Relaxed crystal structures

CoNiBe3 (Cmcm), relaxed in r2SCAN:
{"group": "Cmcm", "cell": {"a": 3.641, "b": 12.665, "c": 3.643}, "sites": [["Co", "4c", 0, 0.1463, 0.25], ["Ni", "4c", 0, 0.3529, 0.25], ["Be", "4c", 0, 0.7502, 0.25], ["Be", "4c", 0, 0.5498, 0.25], ["Be", "4c", 0, 0.9527, 0.25]]}

FeNiBe3 (Cmcm), relaxed in r2SCAN:
{"group": "Cmcm", "cell": {"a": 3.637, "b": 13.237, "c": 3.641}, "sites": [["Fe", "4c", 0, 0.1458, 0.25], ["Ni", "4c", 0, 0.3541, 0.25], ["Be", "4c", 0, 0.75, 0.25], ["Be", "4c", 0, 0.5461, 0.25], ["Be", "4c", 0, 0.9553, 0.25]]}

FeNiBe3 (Cmcm), no spin, relaxed in r2SCAN:
{"group": "Cmcm", "cell": {"a": 3.667, "b": 12.624, "c": 3.67}, "sites": [["Fe", "4c", 0, 0.1479, 0.25], ["Ni", "4c", 0, 0.3541, 0.25], ["Be", "4c", 0, 0.7501, 0.25], ["Be", "4c", 0, 0.5502, 0.25], ["Be", "4c", 0, 0.9537, 0.25]]}

CoNiBe3 (P2/m), relaxed in r2SCAN:
{"group": "P2/m", "cell": {"a": 5.705, "b": 2.627, "c": 5.659, "beta": 89.54}, "sites": [["Ni", "2m", 0.3871, 0, 0.1956], ["Co", "2m", 0.7994, 0, 0.3901], ["Be", "1a", 0, 0, 0], ["Be", "1h", 0.5, 0.5, 0.5], ["Be", "2n", 0.0952, 0.5, 0.3145], ["Be", "2n", 0.3078, 0.5, 0.8937]]}
